Relaxed structures: 4H SiC(0001)A on P-3m1 MgO2H2(0001)

4 cells of SiC(0001)A on 4 of MgO2H2(0001), with [1-210] along [11-20]; the film is strained by +1.5% and +1.5% in the plane and −0.3% along its normal. The learned potential PET-MAD placed the film on the substrate, for up to three pairs of terminations. DFT then relaxed up to 6 Å on each side of the interface, with the rest of the substrate held and the rest of the film rigid, and the same atoms of each slab alone.

The strained slab of 4H SiC(0001)A alone (40 C and 40 Si atoms), relaxed in r2SCAN+rVV10:
80
Lattice="6.2395 0 0 -3.1197 5.4035 0 0 0 38.4" pbc="T T F"
Si 4.691 0.813 7.114
Si 0.065 3.607 7.114
Si 3.083 3.604 7.112
C 1.573 2.704 7.357
C 4.694 2.674 7.379
C 0.038 5.362 7.361
C 3.107 5.361 7.357
Si 1.573 2.659 9.243
Si -3.093 5.385 9.243
Si -0.004 5.386 9.243
Si 4.692 2.675 9.35
C 0.015 1.773 9.889
C 3.13 1.774 9.889
C -1.548 4.478 9.889
C 1.571 4.477 9.91
Si 0.017 1.772 11.798
Si 3.127 1.772 11.799
Si -1.548 4.482 11.799
Si 1.572 4.477 11.782
C 1.572 2.676 12.412
C 4.691 2.676 12.412
C 0.012 5.377 12.412
C 3.132 5.377 12.412
Si 1.572 2.676 14.302
Si 4.691 2.676 14.302
Si 0.012 5.378 14.302
Si 3.132 5.378 14.302
C 1.572 0.875 14.914
C 4.691 0.875 14.914
C 0.012 3.576 14.914
C 3.132 3.576 14.914
Si 1.571 0.875 16.809
Si 4.691 0.875 16.809
Si 0.012 3.576 16.809
Si 3.131 3.576 16.809
C 1.572 2.676 17.43
C 4.691 2.676 17.43
C 0.012 5.378 17.43
C 3.131 5.378 17.43
Si 1.572 2.676 19.32
Si 4.691 2.676 19.32
Si 0.012 5.377 19.32
Si 3.131 5.377 19.32
C 0.012 1.775 19.932
C 3.131 1.775 19.932
C -1.548 4.477 19.932
C 1.572 4.477 19.932
Si 0.012 1.775 21.828
Si 3.131 1.775 21.828
Si -1.548 4.477 21.828
Si 1.572 4.477 21.828
C 1.572 2.676 22.448
C 4.691 2.676 22.448
C 0.012 5.377 22.448
C 3.132 5.377 22.448
Si 1.572 2.676 24.338
Si 4.691 2.676 24.338
Si 0.012 5.378 24.338
Si 3.132 5.378 24.338
C 1.572 0.875 24.95
C 4.691 0.875 24.95
C 0.012 3.576 24.95
C 3.132 3.576 24.95
Si 4.692 0.84 26.844
Si 0.043 3.593 26.844
Si 3.102 3.594 26.844
Si 1.573 0.874 26.89
C 4.691 2.675 27.283
C 1.572 2.669 27.508
C -3.102 5.38 27.509
C 0.007 5.379 27.509
Si 4.69 2.679 29.072
Si 1.57 2.692 29.532
Si 0.024 5.367 29.534
Si 3.115 5.368 29.533
C 1.569 4.475 29.858
C -0.097 1.836 29.966
C 3.237 1.835 29.963
C -1.55 4.353 29.968
Si 4.697 2.666 31.286

The interface (40 C, 32 H, 16 Mg, 32 O and 40 Si atoms), relaxed in r2SCAN+rVV10:
160
Lattice="6.2395 0 0 -3.1197 5.4035 0 0 0 57.6" pbc="T T F"
H 1.571 0.891 6.987
H 4.691 0.891 6.987
H 0.011 3.593 6.987
H 3.131 3.593 6.987
O 1.565 0.896 7.942
O 4.685 0.896 7.942
O 0.005 3.598 7.942
O 3.125 3.598 7.942
Mg -1.555 2.698 8.966
Mg 1.565 2.698 8.966
Mg -3.115 5.399 8.966
Mg 0.005 5.399 8.966
O 0.007 1.796 10.012
O 3.126 1.796 10.012
O -1.553 4.498 10.012
O 1.567 4.498 10.012
H 0.002 1.798 10.971
H 3.122 1.798 10.971
H -1.558 4.5 10.971
H 1.562 4.5 10.971
H 1.56 0.901 11.592
H 4.68 0.901 11.592
H 0 3.602 11.592
H 3.12 3.602 11.592
O 1.56 0.901 12.557
O 4.68 0.901 12.557
O 0 3.602 12.557
O 3.12 3.602 12.557
Mg 0 0 13.595
Mg 3.12 0 13.595
Mg -1.56 2.702 13.595
Mg 1.56 2.702 13.595
O 0 1.801 14.632
O 3.12 1.801 14.632
O -1.56 4.503 14.632
O 1.56 4.503 14.632
H 0 1.801 15.597
H 3.12 1.801 15.597
H -1.56 4.503 15.597
H 1.56 4.503 15.597
H 1.56 0.901 16.166
H 4.68 0.901 16.166
H 0 3.602 16.166
H 3.12 3.602 16.166
O 1.56 0.901 17.13
O 4.68 0.901 17.13
O 0 3.602 17.13
O 3.12 3.602 17.13
Mg 0 0 18.168
Mg 3.12 0 18.168
Mg -1.56 2.702 18.168
Mg 1.56 2.702 18.168
O 0 1.801 19.206
O 3.12 1.801 19.206
O -1.56 4.503 19.206
O 1.56 4.503 19.206
H -0.008 1.798 20.167
H 3.12 1.791 20.167
H -1.561 4.503 20.167
H 1.551 4.511 20.167
H 1.532 0.928 20.779
H 4.684 0.906 20.777
H 0.009 3.569 20.778
H 3.084 3.585 20.812
O 1.54 0.907 21.74
O 4.668 0.896 21.738
O -0.007 3.586 21.739
O 3.095 3.591 21.773
Mg -0.023 5.393 22.744
Mg 1.541 2.694 22.823
Mg 4.667 2.7 22.796
Mg 3.11 5.398 22.798
O -0.018 1.794 23.824
O 3.109 1.779 23.829
O -1.567 4.501 23.797
O 1.532 4.509 23.83
H 3.155 1.62 24.771
H -0.107 1.748 24.774
H -1.469 4.554 24.755
H 1.416 4.634 24.771
C 5.161 1.158 26.773
Si -1.068 4.766 27.226
Si 0.443 2.036 27.622
Si 3.652 2.039 27.62
Si 2.05 4.814 27.62
C 2.048 1.147 28.076
C 0.476 3.87 28.076
C 3.623 3.872 28.075
C 5.169 1.162 28.425
Si 2.046 1.16 30.029
Si 0.486 3.863 30.029
Si 3.608 3.863 30.029
Si 5.165 1.16 30.21
C 0.502 0.251 30.686
C 3.591 0.251 30.686
C -1.073 2.979 30.686
C 2.047 2.962 30.662
Si 0.487 0.26 32.582
Si 3.606 0.26 32.582
Si -1.073 2.962 32.582
Si 2.046 2.962 32.582
C 2.047 1.161 33.203
C 5.166 1.161 33.203
C 0.487 3.862 33.203
C 3.607 3.862 33.203
Si 2.047 1.161 35.092
Si 5.166 1.161 35.092
Si 0.487 3.863 35.092
Si 3.606 3.863 35.092
C 0.487 2.062 35.704
C 3.606 2.062 35.704
C -1.073 4.763 35.704
C 2.047 4.763 35.704
Si 0.486 2.061 37.6
Si 3.606 2.061 37.6
Si -1.073 4.763 37.6
Si 2.046 4.763 37.6
C 2.046 1.161 38.221
C 5.166 1.161 38.221
C 0.487 3.863 38.221
C 3.606 3.863 38.221
Si 2.046 1.161 40.111
Si 5.166 1.161 40.111
Si 0.487 3.863 40.111
Si 3.606 3.863 40.111
C 0.487 0.26 40.722
C 3.606 0.26 40.722
C -1.073 2.962 40.722
C 2.047 2.962 40.722
Si 0.487 0.26 42.618
Si 3.606 0.26 42.618
Si -1.073 2.962 42.618
Si 2.046 2.962 42.618
C 2.047 1.161 43.239
C 5.166 1.161 43.239
C 0.487 3.862 43.239
C 3.607 3.862 43.239
Si 2.047 1.161 45.129
Si 5.166 1.161 45.129
Si 0.487 3.863 45.129
Si 3.606 3.863 45.129
C 0.487 2.062 45.741
C 3.606 2.062 45.741
C -1.073 4.763 45.741
C 2.047 4.763 45.741
Si 0.498 2.054 47.64
Si 3.595 2.054 47.639
Si -1.073 4.775 47.64
Si 2.048 4.762 47.632
C 2.046 1.159 48.231
C 5.165 1.183 48.239
C 0.466 3.85 48.238
C 3.628 3.849 48.239
Si 5.16 0.921 50.137
Si 0.698 3.984 50.131
Si 3.404 3.972 50.139
Si 2.042 1.158 50.208
C 0.508 0.272 50.623
C 3.576 0.273 50.632
C 2.043 2.928 50.629

The strained slab of 4H SiC(0001)A alone (40 C and 40 Si atoms), relaxed in r2SCAN+rVV10:
80
Lattice="6.2395 0 0 -3.1197 5.4035 0 0 0 38.4" pbc="T T F"
C 0.468 0.253 7.091
Si 0.47 1.849 8.15
Si -1.269 4.857 8.148
Si 2.207 4.857 8.15
C 0.469 3.855 8.499
Si 3.59 2.052 8.704
C 2.054 1.165 8.963
C 5.125 1.167 8.965
C 3.59 3.825 8.963
Si 0.47 3.853 10.652
Si 2.03 1.152 10.825
Si 5.148 1.153 10.827
Si 3.59 3.853 10.825
C 3.589 0.232 11.389
C 0.47 0.251 11.412
C -1.073 2.963 11.389
C 2.014 2.962 11.389
Si 0.47 0.251 13.296
Si 3.589 0.251 13.296
Si -1.09 2.953 13.296
Si 2.03 2.953 13.296
C 2.03 1.152 13.917
C 5.149 1.152 13.917
C 0.47 3.854 13.917
C 3.59 3.854 13.917
Si 2.03 1.152 15.807
Si 5.149 1.152 15.807
Si 0.47 3.854 15.807
Si 3.59 3.854 15.807
C 0.47 2.053 16.419
C 3.59 2.053 16.419
C -1.09 4.755 16.419
C 2.03 4.755 16.419
Si 0.47 2.053 18.314
Si 3.589 2.053 18.314
Si -1.09 4.754 18.314
Si 2.029 4.754 18.314
C 2.03 1.152 18.935
C 5.149 1.152 18.935
C 0.47 3.854 18.935
C 3.589 3.854 18.935
Si 2.03 1.152 20.825
Si 5.149 1.152 20.825
Si 0.47 3.854 20.825
Si 3.589 3.854 20.825
C 0.47 0.252 21.437
C 3.59 0.252 21.437
C -1.09 2.953 21.437
C 2.03 2.953 21.437
Si 0.47 0.251 23.332
Si 3.589 0.251 23.332
Si -1.09 2.953 23.332
Si 2.03 2.953 23.332
C 2.03 1.152 23.953
C 5.149 1.152 23.953
C 0.47 3.854 23.953
C 3.59 3.854 23.953
Si 2.03 1.152 25.843
Si 5.149 1.152 25.843
Si 0.47 3.854 25.843
Si 3.59 3.854 25.843
C 0.47 2.053 26.455
C 3.59 2.053 26.455
C -1.09 4.755 26.455
C 2.03 4.755 26.455
Si 2.031 4.753 28.346
Si 0.482 2.045 28.354
Si 3.578 2.045 28.354
Si -1.09 4.766 28.354
C 2.03 1.15 28.945
C 5.149 1.174 28.954
C 0.449 3.841 28.953
C 3.611 3.84 28.954
Si 0.681 3.975 30.845
Si 5.143 0.912 30.851
Si 2.025 1.149 30.923
Si 3.387 3.963 30.854
C 0.492 0.263 31.338
C 3.559 0.264 31.346
C 2.026 2.919 31.343

The interface (40 C, 32 H, 16 Mg, 32 O and 40 Si atoms), relaxed in r2SCAN+rVV10:
160
Lattice="6.2395 0 0 -3.1197 5.4035 0 0 0 57.6" pbc="T T F"
H 1.571 0.891 6.825
H 4.691 0.891 6.825
H 0.011 3.593 6.825
H 3.131 3.593 6.825
O 1.565 0.896 7.78
O 4.685 0.896 7.78
O 0.005 3.598 7.78
O 3.125 3.598 7.78
Mg -1.555 2.698 8.803
Mg 1.565 2.698 8.803
Mg -3.115 5.399 8.803
Mg 0.005 5.399 8.803
O 0.007 1.796 9.85
O 3.126 1.796 9.85
O -1.553 4.498 9.85
O 1.567 4.498 9.85
H 0.002 1.798 10.809
H 3.122 1.798 10.809
H -1.558 4.5 10.809
H 1.562 4.5 10.809
H 1.56 0.901 11.43
H 4.68 0.901 11.43
H 0 3.602 11.43
H 3.12 3.602 11.43
O 1.56 0.901 12.395
O 4.68 0.901 12.395
O 0 3.602 12.395
O 3.12 3.602 12.395
Mg 0 0 13.432
Mg 3.12 0 13.432
Mg -1.56 2.702 13.432
Mg 1.56 2.702 13.432
O 0 1.801 14.47
O 3.12 1.801 14.47
O -1.56 4.503 14.47
O 1.56 4.503 14.47
H 0 1.801 15.435
H 3.12 1.801 15.435
H -1.56 4.503 15.435
H 1.56 4.503 15.435
H 1.56 0.901 16.003
H 4.68 0.901 16.003
H 0 3.602 16.003
H 3.12 3.602 16.003
O 1.56 0.901 16.968
O 4.68 0.901 16.968
O 0 3.602 16.968
O 3.12 3.602 16.968
Mg 0 0 18.006
Mg 3.12 0 18.006
Mg -1.56 2.702 18.006
Mg 1.56 2.702 18.006
O 0 1.801 19.044
O 3.12 1.801 19.044
O -1.56 4.503 19.044
O 1.56 4.503 19.044
H 0.012 1.797 20.005
H 3.103 1.797 20.005
H -1.564 4.503 20.005
H 1.558 4.493 20.005
H 1.557 0.851 20.594
H -0.056 3.592 20.633
H 3.162 3.587 20.636
H 4.669 0.913 20.659
O 1.553 0.866 21.554
O 4.669 0.884 21.619
O -0.024 3.583 21.594
O 3.127 3.581 21.596
Mg 1.549 2.672 22.585
Mg -0.013 5.384 22.643
Mg 3.114 5.385 22.641
Mg 4.67 2.675 22.709
O 0.014 1.774 23.655
O 3.084 1.773 23.667
O -1.57 4.495 23.684
O 1.55 4.465 23.657
H 0.244 1.766 24.589
H 2.83 1.765 24.593
H 1.544 4.33 24.605
H -1.582 4.619 24.633
C 1.401 1.725 26.497
Si 1.399 0.144 27.565
Si 0.028 2.515 27.561
Si 2.771 2.516 27.564
C -1.721 3.525 27.919
Si 1.398 5.327 28.159
C -0.188 0.809 28.392
C 2.985 0.809 28.393
C 1.398 3.556 28.391
Si -1.722 3.524 30.071
Si -0.154 0.828 30.261
Si 2.948 0.828 30.262
Si 1.397 3.514 30.261
C -0.177 2.632 30.824
C 2.971 2.632 30.824
C -1.723 5.309 30.824
C 1.398 5.325 30.875
Si -0.163 2.624 32.733
Si 2.957 2.624 32.733
Si -1.722 5.326 32.733
Si 1.397 5.326 32.733
C 1.397 1.723 33.345
C 4.517 1.723 33.345
C -0.162 4.425 33.345
C 2.957 4.425 33.345
Si 1.397 1.724 35.241
Si 4.517 1.724 35.241
Si -0.163 4.425 35.241
Si 2.957 4.425 35.241
C -0.163 2.624 35.862
C 2.957 2.624 35.862
C -1.722 5.326 35.862
C 1.397 5.326 35.862
Si -0.163 2.624 37.752
Si 2.957 2.624 37.752
Si -1.722 5.326 37.752
Si 1.397 5.326 37.752
C -0.163 0.823 38.364
C 2.957 0.823 38.364
C -1.722 3.525 38.364
C 1.397 3.525 38.364
Si -0.163 0.823 40.259
Si 2.957 0.823 40.259
Si -1.723 3.524 40.259
Si 1.397 3.524 40.259
C -0.163 2.624 40.88
C 2.957 2.624 40.88
C -1.722 5.325 40.88
C 1.397 5.325 40.88
Si -0.163 2.624 42.77
Si 2.957 2.624 42.77
Si -1.722 5.326 42.77
Si 1.397 5.326 42.77
C 1.397 1.723 43.382
C 4.517 1.723 43.382
C -0.162 4.425 43.382
C 2.957 4.425 43.382
Si 1.397 1.724 45.277
Si 4.517 1.724 45.277
Si -0.163 4.425 45.277
Si 2.957 4.425 45.277
C -0.163 2.624 45.898
C 2.957 2.624 45.898
C -1.722 5.326 45.898
C 1.397 5.326 45.898
Si -0.182 2.634 47.796
Si 2.972 2.634 47.798
Si -1.724 5.306 47.797
Si 1.396 5.326 47.794
C -0.18 0.814 48.378
C 2.971 0.813 48.378
C -1.725 3.524 48.365
C 1.395 3.542 48.378
Si 0.021 0.933 50.282
Si 2.768 0.932 50.284
Si 1.392 3.298 50.279
Si -1.727 3.526 50.342
C -0.192 2.638 50.77
C 2.977 2.637 50.771
C -1.724 5.3 50.765

The strained slab of 4H SiC(0001)A alone (40 C and 40 Si atoms), relaxed in r2SCAN+rVV10:
80
Lattice="6.2395 0 0 -3.1197 5.4035 0 0 0 38.4" pbc="T T F"
C -0.175 4.408 7.073
Si -0.176 2.824 8.136
Si -1.548 5.201 8.135
Si 1.196 5.201 8.136
C -0.176 0.806 8.5
Si 2.943 2.608 8.739
C 2.943 0.835 8.967
C -1.761 3.494 8.967
C 1.408 3.494 8.968
Si -0.176 0.807 10.648
Si 2.944 0.796 10.836
Si -1.727 3.515 10.836
Si 1.374 3.515 10.837
C -0.176 2.593 11.4
C 2.944 2.608 11.449
C -1.749 5.318 11.4
C 1.397 5.318 11.4
Si -0.176 2.608 13.309
Si 2.944 2.608 13.309
Si -1.736 5.31 13.309
Si 1.384 5.31 13.309
C 1.384 1.708 13.921
C 4.504 1.708 13.921
C -0.176 4.409 13.921
C 2.944 4.409 13.921
Si 1.384 1.708 15.817
Si 4.504 1.708 15.817
Si -0.176 4.41 15.817
Si 2.944 4.41 15.817
C -0.176 2.608 16.438
C 2.944 2.608 16.438
C -1.736 5.31 16.438
C 1.384 5.31 16.438
Si -0.176 2.608 18.328
Si 2.944 2.608 18.328
Si -1.736 5.31 18.328
Si 1.384 5.31 18.328
C -0.176 0.807 18.94
C 2.944 0.807 18.94
C -1.736 3.509 18.94
C 1.384 3.509 18.94
Si -0.176 0.807 20.835
Si 2.944 0.807 20.835
Si -1.736 3.509 20.835
Si 1.384 3.509 20.835
C -0.176 2.608 21.456
C 2.944 2.608 21.456
C -1.736 5.31 21.456
C 1.384 5.31 21.456
Si -0.176 2.608 23.346
Si 2.944 2.608 23.346
Si -1.736 5.31 23.346
Si 1.384 5.31 23.346
C 1.384 1.708 23.958
C 4.504 1.708 23.958
C -0.176 4.409 23.958
C 2.944 4.409 23.958
Si 1.384 1.708 25.853
Si 4.504 1.708 25.853
Si -0.176 4.41 25.853
Si 2.944 4.41 25.853
C -0.176 2.608 26.474
C 2.944 2.608 26.474
C -1.736 5.31 26.474
C 1.384 5.31 26.474
Si -0.195 2.619 28.372
Si 2.958 2.618 28.374
Si -1.737 5.29 28.373
Si 1.383 5.31 28.37
C -1.738 3.509 28.941
C -0.193 0.799 28.954
C 2.958 0.798 28.954
C 1.382 3.526 28.954
Si 0.008 0.917 30.858
Si 2.755 0.916 30.86
Si 1.378 3.282 30.855
Si -1.74 3.51 30.918
C -0.205 2.622 31.346
C 2.964 2.621 31.347
C -1.737 5.285 31.341
